Relaxed structures from a DFT study of C on Al's site in Al2O3 (R-3c)

They can include metastable forms, forms that only their symmetry keeps from distorting, and reference structures, such as a clean host or a free molecule. Many lattices were held, and may come from another functional. Learned potentials proposed many of the starting structures, and made any amorphous part.

A supercell with the defect (31 Al, 1 C and 48 O atoms, net moment 1 μB), relaxed in r2SCAN:
80
Lattice="4.7596 8.2438 0 9.5191 0 0 4.7596 -2.7479 -8.6642" pbc="T T T"
Al 9.52 0.011 -8.445
Al 14.267 -0.004 -8.445
Al 11.907 4.115 -8.445
Al 16.658 4.122 -8.397
O 5.578 -1.385 -7.713
O 7.908 -0.018 -7.712
O 12.686 5.525 -7.712
O 10.407 -1.368 -7.552
O 12.602 -0.113 -7.583
O 10.257 1.508 -7.583
O 15.018 1.456 -7.553
O 12.833 2.727 -7.583
O 8.077 2.768 -7.562
O 10.268 4.036 -7.552
O 15.015 3.985 -7.561
O 17.359 5.614 -7.561
Al 7.196 1.307 -6.799
Al 14.19 5.479 -6.799
Al 9.547 5.58 -6.799
Al 11.898 1.374 -6.748
Al 11.87 -1.375 -6.263
Al 14.293 2.724 -6.263
Al 9.531 2.772 -6.263
C 7.139 -1.374 -5.613
O 4.036 -1.49 -5.408
O 8.52 -1.443 -5.351
O 6.508 -0.144 -5.35
O 11.141 0.112 -5.41
O 13.371 1.349 -5.41
O 8.592 1.371 -5.408
O 6.426 2.559 -5.408
O 11.185 2.659 -5.411
O 13.55 4.24 -5.408
O 8.847 4.284 -5.408
O 15.663 5.52 -5.407
O 11.148 5.708 -5.349
Al 7.139 4.122 -4.589
Al 4.736 -0.028 -4.529
Al 9.505 0.033 -4.53
Al 11.934 4.117 -4.53
Al 11.898 1.374 -4.087
Al 7.177 1.405 -4.044
Al 14.286 5.447 -4.044
Al 9.472 5.514 -4.045
O 3.296 -0.005 -3.256
O 5.507 1.239 -3.277
O 10.244 1.269 -3.256
O 7.893 2.891 -3.262
O 12.634 2.859 -3.256
O 5.694 4.083 -3.262
O 10.451 4.15 -3.278
O 7.828 5.392 -3.261
O 14.976 6.977 -3.277
O 8.055 0.014 -3.218
O 12.642 5.381 -3.217
O 10.237 6.971 -3.217
Al 4.758 2.72 -2.397
Al 9.543 2.761 -2.398
Al 7.115 6.885 -2.398
Al 11.899 6.87 -2.364
Al 4.738 -0.01 -1.887
Al 9.522 0.023 -1.887
Al 7.139 4.122 -1.923
Al 11.917 4.107 -1.887
O 1.651 -0.125 -1.108
O 6.398 -0.121 -1.061
O 4.041 1.491 -1.108
O 8.744 1.505 -1.125
O 6.225 2.742 -1.089
O 10.965 2.754 -1.108
O 4.071 4.039 -1.125
O 8.791 4.019 -1.089
O 6.401 5.603 -1.09
O 11.183 5.599 -1.061
O 8.603 6.82 -1.124
O 13.357 6.885 -1.061
Al 7.131 1.374 -0.234
Al 4.763 5.503 -0.235
Al 9.523 5.489 -0.235
Al 2.378 1.374 -0.056

A supercell with the defect (31 Al, 1 C and 48 O atoms, net moment 1 μB), relaxed in HSE06:
80
Lattice="4.7596 8.2438 0 9.5191 0 0 4.7596 -2.7479 -8.6642" pbc="T T T"
Al 9.52 0.011 -8.445
Al 14.266 -0.003 -8.445
Al 11.907 4.114 -8.445
Al 16.657 4.122 -8.396
O 5.577 -1.385 -7.716
O 7.909 -0.016 -7.716
O 12.687 5.524 -7.715
O 10.406 -1.369 -7.552
O 12.601 -0.113 -7.582
O 10.257 1.51 -7.583
O 15.019 1.455 -7.553
O 12.834 2.727 -7.583
O 8.079 2.768 -7.562
O 10.268 4.037 -7.552
O 15.015 3.984 -7.561
O 17.358 5.614 -7.562
Al 7.198 1.307 -6.802
Al 14.189 5.478 -6.802
Al 9.547 5.581 -6.802
Al 11.898 1.374 -6.749
Al 11.869 -1.375 -6.262
Al 14.293 2.723 -6.262
Al 9.532 2.773 -6.263
C 7.139 -1.374 -5.601
O 4.036 -1.491 -5.408
O 11.141 0.112 -5.41
O 13.371 1.348 -5.41
O 8.591 1.371 -5.408
O 6.427 2.558 -5.409
O 11.186 2.66 -5.411
O 13.55 4.24 -5.408
O 8.847 4.285 -5.408
O 15.662 5.52 -5.407
O 8.511 -1.442 -5.349
O 6.512 -0.153 -5.349
O 11.154 5.716 -5.348
Al 7.139 4.122 -4.589
Al 4.737 -0.03 -4.53
Al 9.504 0.033 -4.53
Al 11.934 4.118 -4.53
Al 11.898 1.374 -4.087
Al 7.178 1.405 -4.043
Al 14.286 5.446 -4.043
Al 9.471 5.514 -4.043
O 3.296 -0.006 -3.257
O 5.508 1.238 -3.279
O 10.244 1.269 -3.256
O 7.894 2.892 -3.262
O 12.633 2.859 -3.256
O 5.694 4.082 -3.262
O 10.451 4.151 -3.28
O 7.826 5.391 -3.262
O 14.975 6.977 -3.278
O 8.055 0.015 -3.216
O 12.642 5.381 -3.216
O 10.235 6.971 -3.216
Al 4.758 2.718 -2.399
Al 9.544 2.761 -2.399
Al 7.114 6.885 -2.399
Al 11.898 6.87 -2.365
Al 4.737 -0.01 -1.885
Al 9.521 0.024 -1.885
Al 7.139 4.122 -1.921
Al 11.918 4.107 -1.885
O 1.65 -0.126 -1.11
O 6.397 -0.121 -1.061
O 4.042 1.492 -1.11
O 8.743 1.506 -1.126
O 6.225 2.742 -1.089
O 10.964 2.755 -1.11
O 4.072 4.039 -1.126
O 8.791 4.019 -1.089
O 6.401 5.603 -1.09
O 11.184 5.6 -1.061
O 8.602 6.819 -1.125
O 13.356 6.886 -1.06
Al 7.13 1.374 -0.236
Al 4.763 5.503 -0.236
Al 9.523 5.489 -0.236
Al 2.378 1.374 -0.053

A supercell with the defect (31 Al, 1 C and 48 O atoms, net moment 1 μB), relaxed in PBEsol:
80
Lattice="4.7596 8.2438 0 9.5191 0 0 4.7596 -2.7479 -8.6642" pbc="T T T"
Al 9.521 0.011 -8.443
Al 14.266 -0.003 -8.443
Al 11.907 4.114 -8.443
Al 16.658 4.122 -8.393
O 5.582 -1.383 -7.708
O 7.908 -0.022 -7.708
O 12.683 5.528 -7.708
O 10.41 -1.367 -7.553
O 12.603 -0.114 -7.582
O 10.256 1.509 -7.583
O 15.015 1.458 -7.553
O 12.834 2.728 -7.583
O 8.077 2.767 -7.56
O 10.268 4.033 -7.552
O 15.014 3.986 -7.559
O 17.361 5.614 -7.559
Al 7.193 1.304 -6.797
Al 14.189 5.484 -6.797
Al 9.552 5.578 -6.797
Al 11.898 1.374 -6.749
Al 11.874 -1.375 -6.261
Al 14.291 2.727 -6.261
Al 9.53 2.769 -6.261
C 7.139 -1.373 -5.615
O 4.037 -1.491 -5.407
O 8.516 -1.446 -5.358
O 6.512 -0.147 -5.358
O 11.143 0.113 -5.411
O 13.37 1.349 -5.41
O 8.591 1.371 -5.407
O 6.427 2.556 -5.409
O 11.185 2.658 -5.411
O 13.55 4.24 -5.407
O 8.849 4.286 -5.409
O 15.66 5.521 -5.408
O 11.149 5.713 -5.357
Al 7.138 4.122 -4.595
Al 4.74 -0.027 -4.534
Al 9.505 0.029 -4.534
Al 11.93 4.12 -4.534
Al 11.898 1.374 -4.085
Al 7.179 1.404 -4.041
Al 14.284 5.446 -4.041
Al 9.472 5.515 -4.042
O 3.298 -0.005 -3.256
O 5.506 1.238 -3.276
O 10.243 1.267 -3.255
O 7.894 2.895 -3.264
O 12.632 2.861 -3.255
O 5.696 4.08 -3.264
O 10.452 4.15 -3.278
O 7.824 5.391 -3.264
O 14.975 6.978 -3.276
O 8.056 0.011 -3.219
O 12.639 5.381 -3.218
O 10.238 6.974 -3.218
Al 4.757 2.72 -2.4
Al 9.543 2.761 -2.4
Al 7.115 6.885 -2.401
Al 11.898 6.869 -2.366
Al 4.737 -0.009 -1.884
Al 9.523 0.023 -1.884
Al 7.139 4.122 -1.922
Al 11.917 4.106 -1.885
O 1.654 -0.123 -1.107
O 6.397 -0.123 -1.06
O 4.038 1.493 -1.107
O 8.742 1.507 -1.127
O 6.224 2.741 -1.09
O 10.965 2.75 -1.106
O 4.074 4.039 -1.127
O 8.792 4.018 -1.091
O 6.401 5.604 -1.091
O 11.185 5.6 -1.061
O 8.602 6.817 -1.126
O 13.355 6.886 -1.06
Al 7.13 1.373 -0.235
Al 4.762 5.504 -0.235
Al 9.524 5.489 -0.235
Al 2.378 1.374 -0.057

A supercell with the defect (31 Al, 1 C and 48 O atoms, net moment 1 μB), relaxed in RPBE:
80
Lattice="4.7596 8.2438 0 9.5191 0 0 4.7596 -2.7479 -8.6642" pbc="T T T"
Al 9.521 0.011 -8.442
Al 14.266 -0.003 -8.442
Al 11.907 4.114 -8.442
Al 16.658 4.122 -8.393
O 5.581 -1.382 -7.706
O 7.91 -0.021 -7.706
O 12.682 5.526 -7.705
O 10.405 -1.367 -7.551
O 12.605 -0.11 -7.582
O 10.258 1.505 -7.582
O 15.018 1.453 -7.551
O 12.83 2.728 -7.582
O 8.073 2.767 -7.559
O 10.27 4.037 -7.551
O 15.016 3.99 -7.558
O 17.363 5.61 -7.558
Al 7.192 1.303 -6.796
Al 14.189 5.485 -6.796
Al 9.553 5.578 -6.796
Al 11.898 1.374 -6.749
Al 11.874 -1.376 -6.26
Al 14.291 2.727 -6.26
Al 9.529 2.769 -6.261
C 7.139 -1.374 -5.629
O 4.034 -1.487 -5.408
O 8.522 -1.443 -5.366
O 6.507 -0.143 -5.365
O 11.14 0.109 -5.411
O 13.375 1.349 -5.41
O 8.595 1.371 -5.408
O 6.426 2.561 -5.409
O 11.183 2.662 -5.411
O 13.548 4.236 -5.408
O 8.846 4.282 -5.409
O 15.666 5.52 -5.408
O 11.148 5.706 -5.364
Al 7.139 4.122 -4.596
Al 4.74 -0.026 -4.534
Al 9.505 0.029 -4.534
Al 11.93 4.119 -4.534
Al 11.898 1.374 -4.085
Al 7.179 1.406 -4.041
Al 14.286 5.444 -4.041
Al 9.47 5.515 -4.042
O 3.294 -0.005 -3.256
O 5.509 1.24 -3.277
O 10.245 1.271 -3.255
O 7.897 2.892 -3.263
O 12.634 2.857 -3.255
O 5.692 4.079 -3.264
O 10.449 4.151 -3.278
O 7.825 5.395 -3.263
O 14.976 6.975 -3.277
O 8.051 0.012 -3.219
O 12.641 5.385 -3.219
O 10.24 6.969 -3.219
Al 4.757 2.718 -2.399
Al 9.544 2.761 -2.399
Al 7.114 6.886 -2.4
Al 11.898 6.869 -2.366
Al 4.737 -0.009 -1.884
Al 9.523 0.024 -1.884
Al 7.139 4.122 -1.922
Al 11.917 4.106 -1.884
O 1.653 -0.118 -1.107
O 6.394 -0.119 -1.059
O 4.034 1.49 -1.107
O 8.74 1.503 -1.126
O 6.228 2.741 -1.089
O 10.97 2.749 -1.107
O 4.072 4.043 -1.126
O 8.791 4.022 -1.09
O 6.399 5.601 -1.09
O 11.183 5.596 -1.06
O 8.606 6.817 -1.125
O 13.359 6.887 -1.059
Al 7.13 1.372 -0.234
Al 4.762 5.504 -0.234
Al 9.525 5.489 -0.234
Al 2.378 1.374 -0.056
